Relaxed structures from a DFT study of P on N's site at the prismatic stacking fault on (11-20) in GaN (P63mc)

They can include metastable forms and reference structures, such as a clean host or a free molecule. Learned potentials proposed many of the starting structures, and made any amorphous part.

A guest at one site (Ga120N119P), relaxed in r2SCAN:
240
Lattice="10.3685 0 0 0 11.0286 0 -2.5921 0 24.0629" pbc="T T T"
Ga -0.005 0.926 0.722
N 3.23 0.925 0.716
Ga 5.182 0.926 0.727
N 8.413 0.925 0.726
N 0.636 4.606 0.72
Ga 2.588 4.608 0.716
N 5.821 4.606 0.723
Ga 7.773 4.604 0.724
Ga -0.004 6.442 0.725
N 3.229 6.443 0.724
Ga 5.181 6.442 0.728
N 8.413 6.441 0.728
N 0.636 10.118 0.725
Ga 2.589 10.119 0.724
N 5.821 10.118 0.729
Ga 7.773 10.117 0.728
N 0.636 1.852 2.306
Ga 2.588 1.856 2.292
N 5.822 1.852 2.311
Ga 7.773 1.851 2.311
Ga -0.005 3.689 2.309
N 3.229 3.691 2.302
Ga 5.182 3.689 2.312
N 8.412 3.687 2.315
N 0.636 7.365 2.313
Ga 2.589 7.369 2.309
N 5.821 7.365 2.315
Ga 7.773 7.364 2.316
Ga -0.004 9.201 2.316
N 3.229 9.204 2.315
Ga 5.181 9.202 2.319
N 8.413 9.2 2.319
Ga -0.006 0.932 3.892
N 3.233 0.936 3.868
Ga 5.184 0.932 3.898
N 8.411 0.933 3.9
N 0.635 4.612 3.896
Ga 2.588 4.623 3.881
N 5.821 4.612 3.899
Ga 7.773 4.611 3.903
Ga -0.004 6.448 3.904
Ga 5.182 6.45 3.907
N 8.413 6.447 3.907
N 3.228 6.459 3.9
N 0.636 10.125 3.904
Ga 2.589 10.132 3.899
N 5.821 10.124 3.908
Ga 7.774 10.124 3.907
Ga 2.592 1.868 5.431
N 0.639 1.853 5.479
N 5.818 1.854 5.488
Ga 7.768 1.856 5.487
Ga -0.005 3.691 5.486
N 3.227 3.708 5.466
Ga 5.182 3.694 5.489
N 8.412 3.691 5.495
N 0.636 7.37 5.493
Ga 2.589 7.4 5.482
N 5.823 7.371 5.496
Ga 7.774 7.371 5.497
Ga -0.002 9.205 5.496
N 3.23 9.23 5.495
Ga 5.181 9.208 5.501
N 8.413 9.208 5.499
Ga -0.022 0.907 7.047
N 3.235 0.955 7.014
Ga 2.586 4.695 7.018
Ga 5.195 0.93 7.084
N 8.414 0.924 7.063
N 0.635 4.616 7.069
N 5.823 4.612 7.076
Ga 7.767 4.626 7.076
Ga -0.009 6.447 7.08
Ga 5.183 6.447 7.084
N 3.235 6.507 7.066
N 8.41 6.459 7.089
N 0.644 10.112 7.092
Ga 2.594 10.143 7.095
N 5.814 10.116 7.1
Ga 7.766 10.125 7.088
Ga 2.488 2.014 8.435
N 0.574 1.86 8.626
N 5.92 1.863 8.629
N 3.241 3.792 8.57
Ga 7.849 1.872 8.666
Ga -0.014 3.701 8.672
Ga 5.187 3.663 8.666
N 8.426 3.713 8.666
N 0.65 7.351 8.678
Ga 2.597 7.38 8.693
N 5.83 7.36 8.682
Ga 7.775 7.375 8.694
Ga 0.007 9.176 8.686
N 3.239 9.209 8.69
Ga 5.185 9.191 8.706
N 8.434 9.196 8.666
N 0.663 4.536 10.239
N 5.83 4.534 10.236
Ga 2.609 4.559 10.223
Ga 7.773 4.583 10.239
Ga 0.01 6.446 10.244
Ga 5.187 6.446 10.242
N 3.246 6.487 10.247
N 8.433 6.491 10.248
Ga 0.043 0.931 10.251
Ga 5.465 0.955 10.256
N 8.455 0.97 10.253
N 0.64 10.038 10.263
N 5.89 10.037 10.262
Ga 2.58 10.083 10.274
Ga 7.826 10.07 10.252
P 3.268 1.309 10.351
Ga 7.856 0.899 12.14
N 3.242 4.53 12.092
N 8.431 4.524 12.088
Ga 0.008 4.563 12.091
Ga 5.182 4.565 12.09
Ga 2.596 6.428 12.098
Ga 7.782 6.437 12.099
N 0.653 6.476 12.097
N 5.84 6.475 12.093
Ga -0.007 10.047 12.117
N 3.245 10.007 12.144
N 8.439 10.012 12.103
Ga 5.196 10.1 12.107
N 0.578 0.915 12.168
N 5.933 0.933 12.156
Ga 2.491 0.833 12.366
Ga 7.768 3.65 13.646
Ga 5.197 1.834 13.664
N 8.424 1.833 13.704
Ga -0.019 1.852 13.706
Ga 2.598 3.641 13.653
N 0.651 3.666 13.662
N 5.824 3.667 13.659
Ga -0.004 7.345 13.658
N 3.241 7.306 13.677
N 8.421 7.328 13.668
Ga 5.184 7.35 13.65
Ga 2.594 9.118 13.693
N 0.65 9.165 13.685
N 5.824 9.177 13.672
Ga 7.766 9.15 13.659
N 3.248 1.819 13.788
N 8.412 4.574 15.246
N 8.411 10.087 15.25
N 0.639 0.907 15.282
Ga 2.59 0.888 15.343
N 5.82 0.91 15.27
Ga 7.765 0.893 15.273
Ga -0.005 4.591 15.253
N 3.228 4.568 15.256
Ga 5.177 4.591 15.251
N 0.635 6.422 15.255
Ga 2.586 6.396 15.264
N 5.82 6.425 15.25
Ga 7.769 6.406 15.255
Ga -0.007 10.102 15.263
N 3.227 10.08 15.274
Ga 5.179 10.104 15.261
N 0.635 3.666 16.841
N 5.821 3.669 16.84
Ga 7.773 3.663 16.839
Ga -0.004 7.341 16.842
N 3.228 7.333 16.845
Ga 5.182 7.341 16.84
N 8.412 7.338 16.838
N 0.635 9.178 16.849
N 5.821 9.179 16.847
Ga 7.773 9.175 16.844
Ga -0.007 1.83 16.862
N 3.234 1.829 16.895
Ga 5.184 1.831 16.856
N 8.411 1.826 16.852
Ga 2.589 3.662 16.85
Ga 2.588 9.167 16.86
N 0.636 0.908 18.447
N 5.822 0.909 18.444
Ga 7.773 0.909 18.441
N -1.956 4.587 18.429
Ga -0.004 4.589 18.431
N 3.229 4.588 18.437
Ga 5.181 4.589 18.431
N 0.636 6.425 18.434
Ga 2.589 6.422 18.438
N 5.82 6.426 18.434
Ga 7.773 6.424 18.432
N -1.956 10.1 18.433
Ga -0.004 10.101 18.437
N 3.228 10.098 18.444
Ga 5.181 10.101 18.436
Ga 2.588 0.906 18.466
N -1.956 1.836 20.025
Ga -0.005 1.836 20.028
N 3.23 1.836 20.041
Ga 5.182 1.835 20.028
N 0.636 3.672 20.021
Ga 2.589 3.672 20.026
N 5.82 3.672 20.022
Ga 7.773 3.672 20.02
N -1.956 7.348 20.019
Ga -0.004 7.348 20.021
N 3.229 7.347 20.024
Ga 5.181 7.348 20.022
N 0.636 9.184 20.027
Ga 2.589 9.183 20.031
N 5.821 9.185 20.026
Ga 7.773 9.185 20.023
N 0.637 0.917 21.614
Ga 2.589 0.917 21.623
N 5.821 0.917 21.616
Ga 7.772 0.918 21.613
N -1.956 4.597 21.607
Ga -0.004 4.597 21.607
N 3.229 4.597 21.612
Ga 5.181 4.596 21.61
N 0.636 6.433 21.612
Ga 2.589 6.432 21.614
N 5.821 6.432 21.613
Ga 7.773 6.433 21.61
N -1.956 10.11 21.61
Ga -0.004 10.109 21.612
N 3.229 10.11 21.616
Ga 5.181 10.109 21.613
N -1.956 1.844 23.197
Ga -0.004 1.844 23.195
N 3.23 1.844 23.204
Ga 5.181 1.843 23.201
N 0.637 3.68 23.195
Ga 2.589 3.68 23.201
N 5.82 3.679 23.2
Ga 7.772 3.681 23.197
N -1.956 7.358 23.197
Ga -0.004 7.358 23.197
N 3.229 7.357 23.2
Ga 5.181 7.356 23.2
N 0.636 9.193 23.202
Ga 2.589 9.193 23.205
N 5.821 9.193 23.204
Ga 7.773 9.194 23.201

A guest at one site (Ga120N119P), relaxed in r2SCAN:
240
Lattice="10.3685 0 0 0 11.0286 0 -2.5921 0 24.0629" pbc="T T T"
Ga -0.006 0.92 0.72
N 3.227 0.919 0.715
Ga 5.179 0.92 0.723
N 8.411 0.92 0.722
N 0.634 4.6 0.715
Ga 2.586 4.6 0.701
N 5.82 4.6 0.72
Ga 7.771 4.599 0.719
Ga -0.006 6.436 0.72
N 3.227 6.436 0.713
Ga 5.179 6.436 0.722
N 8.411 6.435 0.723
N 0.634 10.113 0.722
Ga 2.587 10.113 0.716
N 5.819 10.113 0.725
Ga 7.771 10.112 0.724
N 0.634 1.84 2.31
Ga 2.587 1.841 2.302
N 5.819 1.838 2.314
Ga 7.771 1.839 2.311
Ga -0.009 3.676 2.3
N 3.231 3.673 2.274
Ga 5.181 3.675 2.306
N 8.409 3.676 2.306
N 0.634 7.355 2.309
Ga 2.587 7.359 2.298
N 5.819 7.355 2.312
Ga 7.771 7.354 2.313
Ga -0.006 9.192 2.31
N 3.226 9.195 2.304
Ga 5.179 9.193 2.313
N 8.41 9.191 2.313
Ga 2.589 4.596 3.843
Ga -0.005 0.918 3.899
N 3.226 0.927 3.891
Ga 5.176 0.919 3.904
N 8.41 0.92 3.901
N 0.636 4.593 3.886
N 5.818 4.593 3.896
Ga 7.767 4.595 3.895
Ga -0.007 6.43 3.897
N 3.227 6.432 3.879
Ga 5.18 6.431 3.899
N 8.41 6.432 3.904
N 0.633 10.11 3.901
Ga 2.587 10.123 3.888
N 5.82 10.111 3.904
Ga 7.771 10.112 3.902
N 3.229 3.683 5.422
N 0.641 1.829 5.496
Ga 2.594 1.837 5.494
N 5.809 1.832 5.504
Ga 7.763 1.835 5.493
Ga -0.016 3.659 5.465
Ga 5.188 3.678 5.498
N 8.414 3.665 5.474
N 5.819 7.346 5.491
N 0.635 7.351 5.485
Ga 2.588 7.381 5.451
Ga 7.768 7.356 5.492
Ga -0.01 9.184 5.487
N 3.234 9.194 5.459
Ga 5.184 9.184 5.492
N 8.408 9.192 5.493
Ga 2.502 4.712 6.893
N 3.23 0.848 7.048
N 0.573 4.604 7.049
N 3.23 6.495 7.04
Ga -0.018 0.88 7.061
Ga 5.184 0.895 7.093
N 8.414 0.91 7.069
N 5.904 4.6 7.054
Ga 7.838 4.616 7.063
Ga -0.02 6.447 7.08
Ga 5.187 6.409 7.079
N 8.413 6.465 7.093
N 0.635 10.078 7.087
Ga 2.587 10.06 7.061
N 5.818 10.084 7.093
Ga 7.766 10.108 7.086
Ga 2.51 1.607 8.681
N 0.587 1.775 8.677
N 5.913 1.774 8.679
Ga 7.842 1.823 8.69
Ga 5.466 3.65 8.696
Ga 0.041 3.651 8.692
P 3.266 3.666 8.681
N 8.447 3.678 8.679
N 0.65 7.335 8.677
Ga 2.595 7.346 8.688
N 5.822 7.33 8.677
Ga 7.766 7.37 8.697
Ga -0.001 9.161 8.693
N 3.235 9.169 8.668
Ga 5.178 9.156 8.692
N 8.422 9.193 8.678
N 3.253 0.852 10.247
Ga 5.197 0.905 10.23
Ga -0.006 0.895 10.263
N 8.436 0.952 10.264
N 0.583 4.565 10.288
N 5.93 4.565 10.287
Ga 7.858 4.601 10.267
Ga 5.187 6.449 10.256
Ga -0.003 6.481 10.263
N 8.434 6.524 10.266
N 3.241 6.568 10.311
N 0.655 10.014 10.265
Ga 2.602 10.003 10.276
N 5.84 10.022 10.257
Ga 7.779 10.075 10.254
Ga 2.503 4.68 10.44
Ga 2.6 0.9 12.096
Ga 7.773 0.926 12.104
N 0.659 0.96 12.1
N 5.83 0.967 12.09
Ga -0.012 4.618 12.147
Ga 5.205 4.603 12.115
N 8.433 4.573 12.133
N 0.662 6.521 12.115
N 5.833 6.514 12.111
Ga 7.768 6.471 12.113
N 3.246 10.018 12.129
N 8.428 10.046 12.106
Ga 0.001 10.079 12.115
Ga 5.187 10.082 12.106
N 3.259 4.63 12.2
Ga 2.607 6.544 12.163
Ga -0.001 1.859 13.644
Ga 5.179 1.859 13.642
N 3.233 1.838 13.652
N 8.421 1.837 13.659
N 0.647 3.684 13.679
Ga 2.591 3.669 13.685
N 5.828 3.683 13.673
Ga 7.771 3.662 13.661
Ga -0.009 7.382 13.674
N 3.247 7.383 13.734
Ga 5.186 7.385 13.674
N 8.419 7.357 13.681
N 0.643 9.202 13.688
Ga 2.586 9.19 13.699
N 5.833 9.206 13.681
Ga 7.773 9.18 13.666
N 0.634 0.938 15.248
N 5.818 0.939 15.245
Ga 2.584 0.925 15.255
Ga 7.768 0.918 15.252
Ga -0.009 4.609 15.265
N 3.228 4.592 15.279
Ga 5.177 4.61 15.261
N 8.41 4.59 15.256
N 0.634 6.442 15.26
Ga 2.584 6.424 15.283
N 5.821 6.443 15.26
Ga 7.77 6.425 15.262
Ga -0.01 10.134 15.265
N 3.229 10.126 15.274
Ga 5.179 10.134 15.261
N 8.41 10.114 15.257
Ga -0.006 1.848 16.84
N 3.227 1.845 16.842
Ga 5.18 1.848 16.839
N 8.41 1.842 16.838
N 0.634 3.683 16.846
N 5.82 3.684 16.844
Ga 7.771 3.678 16.845
Ga -0.005 7.363 16.846
Ga 5.18 7.362 16.847
N 8.411 7.357 16.843
N 0.635 9.2 16.843
N 5.819 9.2 16.842
Ga 7.771 9.194 16.843
Ga 2.587 3.679 16.858
N 3.227 7.36 16.857
Ga 2.588 9.197 16.853
N 0.634 0.925 18.428
Ga 2.587 0.923 18.431
N 5.818 0.925 18.428
Ga 7.771 0.923 18.428
N -1.958 4.601 18.432
Ga -0.006 4.603 18.433
N 3.227 4.603 18.442
Ga 5.179 4.603 18.433
N 0.634 6.439 18.433
Ga 2.587 6.439 18.442
N 5.819 6.439 18.434
Ga 7.771 6.438 18.433
N -1.958 10.115 18.432
Ga -0.006 10.117 18.433
N 3.227 10.117 18.439
Ga 5.179 10.117 18.433
N -1.958 1.843 20.017
Ga -0.005 1.844 20.017
N 3.227 1.844 20.02
Ga 5.179 1.844 20.018
N 0.635 3.679 20.017
Ga 2.587 3.68 20.025
N 5.819 3.68 20.02
Ga 7.771 3.68 20.019
N -1.958 7.359 20.02
Ga -0.006 7.359 20.02
N 3.227 7.36 20.027
Ga 5.179 7.359 20.023
N 0.635 9.195 20.019
Ga 2.587 9.196 20.025
N 5.819 9.195 20.021
Ga 7.771 9.195 20.02
N 0.635 0.922 21.604
Ga 2.587 0.923 21.609
N 5.819 0.922 21.607
Ga 7.771 0.923 21.606
N -1.958 4.601 21.605
Ga -0.006 4.6 21.602
N 3.227 4.601 21.611
Ga 5.179 4.6 21.608
N 0.635 6.436 21.605
Ga 2.587 6.437 21.612
N 5.819 6.436 21.61
Ga 7.771 6.437 21.607
N -1.958 10.115 21.608
Ga -0.006 10.115 21.606
N 3.227 10.116 21.612
Ga 5.179 10.115 21.61
N -1.958 1.842 23.195
Ga -0.005 1.842 23.192
N 3.226 1.842 23.198
Ga 5.179 1.841 23.196
N 0.635 3.677 23.184
Ga 2.587 3.679 23.196
N 5.818 3.678 23.195
Ga 7.77 3.678 23.192
N -1.958 7.358 23.195
Ga -0.006 7.358 23.191
N 3.227 7.358 23.199
Ga 5.179 7.357 23.198
N 0.635 9.193 23.193
Ga 2.587 9.194 23.199
N 5.819 9.193 23.198
Ga 7.771 9.194 23.196

A guest at one site (Ga120N119P), relaxed in r2SCAN:
240
Lattice="10.3685 0 0 0 11.0286 0 -2.5921 0 24.0629" pbc="T T T"
Ga -0.008 0.921 0.708
N 3.231 0.918 0.681
Ga 5.182 0.921 0.714
N 8.41 0.921 0.714
N 0.634 4.601 0.716
Ga 2.587 4.605 0.705
N 5.82 4.601 0.719
Ga 7.772 4.599 0.721
Ga -0.005 6.437 0.719
N 3.227 6.441 0.713
Ga 5.18 6.438 0.722
N 8.411 6.436 0.722
N 0.634 10.114 0.718
Ga 2.588 10.115 0.712
N 5.819 10.112 0.723
Ga 7.772 10.112 0.721
Ga 2.589 1.843 2.249
N 0.636 1.841 2.294
N 5.819 1.841 2.304
Ga 7.768 1.841 2.303
Ga -0.006 3.677 2.304
N 3.227 3.68 2.288
Ga 5.181 3.678 2.307
N 8.411 3.677 2.311
N 0.634 7.358 2.309
Ga 2.587 7.37 2.297
N 5.82 7.359 2.312
Ga 7.772 7.358 2.311
Ga -0.004 9.195 2.309
N 3.226 9.203 2.304
Ga 5.177 9.196 2.315
N 8.411 9.195 2.312
N 3.231 0.93 3.823
Ga -0.015 0.909 3.873
Ga 5.189 0.928 3.906
N 8.415 0.911 3.882
N 0.636 4.602 3.89
Ga 2.588 4.63 3.858
N 5.82 4.597 3.897
Ga 7.768 4.602 3.898
Ga -0.01 6.434 3.895
N 3.234 6.444 3.87
Ga 5.184 6.434 3.9
N 8.408 6.438 3.901
N 0.642 10.107 3.905
Ga 2.596 10.114 3.906
N 5.809 10.11 3.913
Ga 7.763 10.109 3.902
Ga 2.509 1.955 5.298
N 3.23 3.746 5.449
N 0.575 1.86 5.457
N 5.905 1.856 5.464
Ga 7.842 1.855 5.478
Ga -0.015 3.706 5.491
Ga 5.189 3.669 5.492
N 8.415 3.709 5.5
N 0.636 7.332 5.496
Ga 2.591 7.306 5.477
N 5.818 7.338 5.503
Ga 7.769 7.348 5.499
N 3.231 9.126 5.469
Ga -0.014 9.166 5.477
Ga 5.189 9.182 5.511
N 8.415 9.18 5.481
Ga 0.042 0.909 7.093
P 3.243 0.941 7.108
Ga 5.454 0.906 7.092
N 8.441 0.93 7.097
N 0.64 4.585 7.095
Ga 2.591 4.595 7.088
N 5.81 4.578 7.096
Ga 7.76 4.613 7.091
Ga -0.005 6.421 7.092
N 3.223 6.433 7.099
Ga 5.174 6.416 7.094
N 8.411 6.446 7.098
Ga 2.507 9.896 7.09
N 0.574 10.05 7.097
N 5.906 10.054 7.097
Ga 7.842 10.094 7.093
N 0.586 1.86 8.73
N 5.913 1.856 8.724
Ga 7.84 1.872 8.72
Ga -0.015 3.692 8.704
Ga 5.19 3.655 8.706
N 8.423 3.711 8.685
N 3.243 3.753 8.73
N 0.647 7.332 8.69
Ga 2.591 7.33 8.722
N 5.828 7.338 8.685
Ga 7.77 7.364 8.701
N 3.242 9.136 8.717
Ga -0.012 9.153 8.724
Ga 5.19 9.169 8.69
N 8.426 9.183 8.707
Ga 2.507 1.985 8.915
N 5.827 10.059 10.249
Ga -0.01 0.924 10.28
Ga 5.201 0.948 10.255
N 3.255 1.008 10.344
N 8.432 0.964 10.274
N 0.658 4.55 10.263
N 5.837 4.545 10.261
Ga 2.599 4.633 10.283
Ga 7.774 4.588 10.256
Ga -0.002 6.451 10.261
N 3.254 6.51 10.293
Ga 5.193 6.454 10.259
N 8.427 6.494 10.26
N 0.664 10.054 10.257
Ga 2.606 10.105 10.251
Ga 7.77 10.093 10.255
Ga 7.78 0.924 12.117
N 0.655 0.96 12.12
N 5.842 0.968 12.11
N 8.431 4.539 12.102
Ga 0.003 4.582 12.11
N 3.247 4.551 12.124
Ga 5.188 4.585 12.11
Ga 7.781 6.45 12.11
N 0.653 6.493 12.109
Ga 2.595 6.462 12.132
N 5.841 6.493 12.107
N 3.245 10.036 12.108
N 8.43 10.042 12.102
Ga 0.005 10.083 12.11
Ga 5.185 10.093 12.104
Ga 2.597 0.912 12.158
N 3.241 1.835 13.695
N 8.421 1.833 13.672
Ga -0.005 1.854 13.661
Ga 5.184 1.855 13.658
N 0.645 3.678 13.669
Ga 2.589 3.656 13.664
N 5.83 3.68 13.669
Ga 7.773 3.656 13.653
N 3.241 7.35 13.689
N 8.421 7.346 13.673
Ga -0.006 7.369 13.662
Ga 5.184 7.372 13.659
N 0.646 9.19 13.675
Ga 2.589 9.168 13.665
N 5.83 9.196 13.669
Ga 7.772 9.169 13.656
N 8.411 4.586 15.248
N 8.411 10.102 15.249
N 0.635 0.925 15.254
Ga 2.585 0.907 15.271
N 5.82 0.926 15.253
Ga 7.769 0.907 15.256
Ga -0.008 4.605 15.254
N 3.227 4.587 15.257
Ga 5.177 4.606 15.255
N 0.635 6.438 15.252
Ga 2.585 6.419 15.265
N 5.819 6.439 15.252
Ga 7.769 6.419 15.256
Ga -0.008 10.121 15.256
N 3.227 10.103 15.255
Ga 5.177 10.122 15.254
Ga -0.006 1.842 16.839
N 3.228 1.838 16.847
Ga 5.18 1.842 16.84
N 8.411 1.836 16.837
N 0.635 3.678 16.837
Ga 2.588 3.673 16.843
N 5.819 3.679 16.838
Ga 7.772 3.673 16.837
Ga -0.005 7.355 16.839
N 3.228 7.351 16.844
Ga 5.18 7.356 16.84
N 8.411 7.35 16.837
N 0.635 9.192 16.838
Ga 2.588 9.187 16.842
N 5.819 9.193 16.837
Ga 7.772 9.187 16.838
N 0.635 0.919 18.425
Ga 2.587 0.918 18.433
N 5.819 0.92 18.428
Ga 7.771 0.918 18.426
N -1.958 4.596 18.425
Ga -0.005 4.598 18.425
N 3.227 4.597 18.43
Ga 5.179 4.598 18.428
N 0.635 6.434 18.427
Ga 2.587 6.433 18.432
N 5.819 6.435 18.429
Ga 7.771 6.433 18.428
N -1.958 10.11 18.426
Ga -0.005 10.112 18.426
N 3.227 10.11 18.43
Ga 5.179 10.112 18.428
N -1.958 1.841 20.012
Ga -0.005 1.841 20.009
N 3.228 1.841 20.017
Ga 5.179 1.841 20.015
N 0.635 3.677 20.012
Ga 2.588 3.677 20.017
N 5.819 3.677 20.016
Ga 7.771 3.677 20.014
N -1.957 7.355 20.015
Ga -0.005 7.355 20.014
N 3.227 7.355 20.018
Ga 5.18 7.355 20.017
N 0.635 9.191 20.014
Ga 2.587 9.191 20.018
N 5.819 9.191 20.016
Ga 7.771 9.191 20.015
N 0.636 0.919 21.591
Ga 2.588 0.921 21.604
N 5.819 0.92 21.603
Ga 7.77 0.92 21.599
N -1.958 4.599 21.601
Ga -0.005 4.6 21.598
N 3.227 4.599 21.605
Ga 5.179 4.599 21.605
N 0.635 6.436 21.601
Ga 2.588 6.436 21.607
N 5.819 6.435 21.606
Ga 7.771 6.436 21.604
N -1.957 10.113 21.603
Ga -0.005 10.112 21.601
N 3.227 10.113 21.607
Ga 5.179 10.112 21.605
N -1.958 1.844 23.185
Ga -0.006 1.844 23.171
N 3.228 1.843 23.19
Ga 5.179 1.842 23.19
N 0.635 3.68 23.184
Ga 2.588 3.68 23.193
N 5.819 3.679 23.194
Ga 7.771 3.68 23.19
N -1.958 7.356 23.192
Ga -0.005 7.357 23.188
N 3.227 7.356 23.195
Ga 5.179 7.355 23.195
N 0.635 9.192 23.189
Ga 2.588 9.193 23.196
N 5.819 9.192 23.194
Ga 7.771 9.193 23.192

A guest at one site (Ga120N119P), relaxed in r2SCAN:
240
Lattice="10.3685 0 0 0 11.0286 0 -2.5921 0 24.0629" pbc="T T T"
Ga -0.003 0.921 0.718
N 3.227 0.928 0.712
Ga 5.178 0.922 0.723
N 8.411 0.921 0.72
N 0.637 4.596 0.703
Ga 2.59 4.597 0.658
N 5.819 4.596 0.713
Ga 7.769 4.596 0.712
Ga -0.005 6.432 0.714
N 3.228 6.434 0.696
Ga 5.181 6.433 0.716
N 8.411 6.432 0.72
N 0.634 10.113 0.717
Ga 2.588 10.124 0.706
N 5.821 10.114 0.721
Ga 7.772 10.113 0.72
N 3.231 3.682 2.232
N 0.643 1.833 2.314
Ga 2.596 1.837 2.316
N 5.81 1.836 2.322
Ga 7.764 1.834 2.311
Ga -0.014 3.664 2.283
Ga 5.189 3.683 2.315
N 8.416 3.664 2.291
N 0.636 7.356 2.3
Ga 2.589 7.382 2.268
N 5.82 7.351 2.307
Ga 7.769 7.355 2.308
Ga -0.009 9.189 2.304
N 3.235 9.195 2.278
Ga 5.185 9.189 2.309
N 8.409 9.191 2.309
Ga 2.508 4.706 3.707
N 3.231 0.846 3.875
Ga -0.014 0.892 3.885
Ga 5.189 0.907 3.919
N 8.416 0.903 3.888
N 0.576 4.614 3.866
N 5.906 4.611 3.871
Ga 7.843 4.607 3.887
Ga 5.189 6.423 3.901
Ga -0.015 6.46 3.901
N 3.231 6.494 3.859
N 8.415 6.46 3.908
N 0.637 10.086 3.903
Ga 2.591 10.054 3.885
N 5.819 10.092 3.91
Ga 7.769 10.099 3.907
Ga 2.51 1.603 5.504
N 0.576 1.777 5.507
N 5.906 1.782 5.507
Ga 7.843 1.808 5.506
Ga 0.045 3.669 5.507
P 3.248 3.679 5.511
Ga 5.46 3.668 5.506
N 8.441 3.677 5.508
N 0.642 7.34 5.507
Ga 2.596 7.334 5.507
N 5.81 7.334 5.508
Ga 7.764 7.356 5.506
Ga -0.002 9.18 5.506
N 3.225 9.175 5.506
Ga 5.178 9.175 5.506
N 8.412 9.193 5.507
N 3.231 0.85 7.133
Ga -0.017 0.879 7.12
Ga 5.187 0.896 7.087
N 8.415 0.909 7.123
N 0.574 4.607 7.148
N 5.906 4.604 7.142
Ga 7.841 4.618 7.122
Ga -0.018 6.45 7.106
Ga 5.187 6.413 7.108
N 8.415 6.467 7.104
N 0.636 10.077 7.108
Ga 2.588 10.062 7.121
N 5.819 10.084 7.102
Ga 7.766 10.108 7.1
N 3.231 6.503 7.155
Ga 2.504 4.719 7.306
N 0.653 1.828 8.685
N 5.821 1.832 8.679
Ga 2.598 1.853 8.696
Ga 7.765 1.851 8.703
Ga -0.014 3.643 8.735
Ga 5.192 3.664 8.703
N 8.425 3.668 8.712
N 0.648 7.349 8.703
N 5.831 7.346 8.697
Ga 7.771 7.372 8.711
Ga -0.008 9.168 8.714
N 3.247 9.198 8.724
Ga 5.187 9.17 8.709
N 8.42 9.194 8.694
N 3.242 3.684 8.771
Ga 2.591 7.398 8.752
Ga 5.185 0.938 10.249
Ga 0.005 0.936 10.253
N 3.246 0.984 10.262
N 8.431 0.978 10.256
N 0.656 4.531 10.277
N 5.838 4.537 10.268
Ga 2.598 4.564 10.322
Ga 7.776 4.578 10.263
Ga 0.005 6.442 10.259
Ga 5.188 6.446 10.259
N 3.246 6.485 10.282
N 8.432 6.485 10.257
N 0.654 10.058 10.259
Ga 2.596 10.113 10.264
N 5.841 10.06 10.257
Ga 7.781 10.099 10.254
Ga 2.597 0.946 12.109
Ga 7.78 0.939 12.103
N 0.655 0.982 12.101
N 5.839 0.983 12.098
N 8.429 4.544 12.109
Ga 0 4.585 12.119
N 3.254 4.556 12.144
Ga 5.194 4.587 12.117
N 0.654 6.493 12.107
Ga 2.596 6.462 12.124
N 5.842 6.495 12.105
Ga 7.782 6.453 12.106
Ga 0.004 10.101 12.106
N 3.247 10.065 12.109
Ga 5.189 10.103 12.105
N 8.431 10.058 12.101
N 3.239 1.84 13.673
N 8.422 1.837 13.666
Ga -0.003 1.861 13.653
Ga 5.182 1.862 13.652
N 0.645 3.683 13.674
Ga 2.588 3.662 13.675
N 5.832 3.684 13.675
Ga 7.774 3.66 13.657
Ga -0.004 7.378 13.654
N 3.24 7.362 13.678
Ga 5.183 7.379 13.654
N 8.422 7.354 13.667
N 0.646 9.201 13.667
Ga 2.59 9.183 13.657
N 5.831 9.202 13.666
Ga 7.774 9.177 13.651
N 0.635 0.931 15.246
N 5.819 0.931 15.246
N 8.412 4.594 15.248
N 0.635 6.446 15.246
N 5.82 6.446 15.248
N 8.411 10.107 15.246
Ga 2.585 0.912 15.255
Ga 7.769 0.911 15.25
Ga -0.008 4.613 15.254
N 3.228 4.596 15.26
Ga 5.178 4.613 15.256
Ga 2.586 6.429 15.257
Ga 7.769 6.427 15.251
Ga -0.007 10.127 15.251
N 3.228 10.109 15.251
Ga 5.178 10.127 15.252
Ga -0.004 1.846 16.834
N 3.228 1.841 16.837
Ga 5.18 1.846 16.836
N 8.412 1.84 16.833
N 0.636 3.682 16.832
Ga 2.588 3.678 16.842
N 5.82 3.682 16.836
Ga 7.772 3.677 16.835
Ga -0.004 7.362 16.834
N 3.228 7.357 16.839
Ga 5.18 7.361 16.836
N 8.412 7.356 16.833
N 0.635 9.198 16.833
Ga 2.588 9.193 16.838
N 5.82 9.198 16.834
Ga 7.772 9.192 16.834
N 0.635 0.923 18.422
Ga 2.588 0.922 18.427
N 5.82 0.924 18.425
Ga 7.772 0.922 18.424
N -1.957 4.6 18.422
Ga -0.005 4.602 18.418
N 3.228 4.601 18.428
Ga 5.18 4.602 18.425
N 0.635 6.438 18.421
Ga 2.588 6.437 18.426
N 5.82 6.438 18.425
Ga 7.772 6.437 18.423
N -1.957 10.114 18.424
Ga -0.005 10.116 18.422
N 3.228 10.114 18.427
Ga 5.18 10.116 18.425
N -1.957 1.842 20.012
Ga -0.004 1.843 20.01
N 3.227 1.842 20.015
Ga 5.18 1.842 20.014
N 0.636 3.678 20
Ga 2.588 3.679 20.013
N 5.82 3.679 20.012
Ga 7.771 3.679 20.009
N -1.957 7.358 20.011
Ga -0.004 7.359 20.007
N 3.228 7.358 20.014
Ga 5.18 7.358 20.014
N 0.636 9.195 20.009
Ga 2.588 9.194 20.014
N 5.82 9.194 20.013
Ga 7.772 9.194 20.012
N 0.636 0.921 21.597
Ga 2.588 0.921 21.604
N 5.82 0.921 21.603
Ga 7.772 0.921 21.601
N -1.957 4.601 21.595
Ga -0.005 4.602 21.58
N 3.229 4.601 21.6
Ga 5.18 4.6 21.599
N 0.636 6.438 21.592
Ga 2.589 6.437 21.602
N 5.819 6.437 21.602
Ga 7.771 6.437 21.599
N -1.957 10.113 21.601
Ga -0.004 10.115 21.596
N 3.228 10.114 21.604
Ga 5.18 10.113 21.603
N -1.957 1.841 23.19
Ga -0.004 1.842 23.184
N 3.228 1.84 23.195
Ga 5.18 1.84 23.192
N 0.64 3.674 23.152
Ga 2.591 3.677 23.186
N 5.818 3.677 23.186
Ga 7.769 3.677 23.18
N -1.957 7.357 23.188
Ga -0.004 7.361 23.178
N 3.228 7.357 23.191
Ga 5.18 7.355 23.193
N 0.635 9.196 23.184
Ga 2.589 9.194 23.193
N 5.819 9.192 23.193
Ga 7.772 9.193 23.19
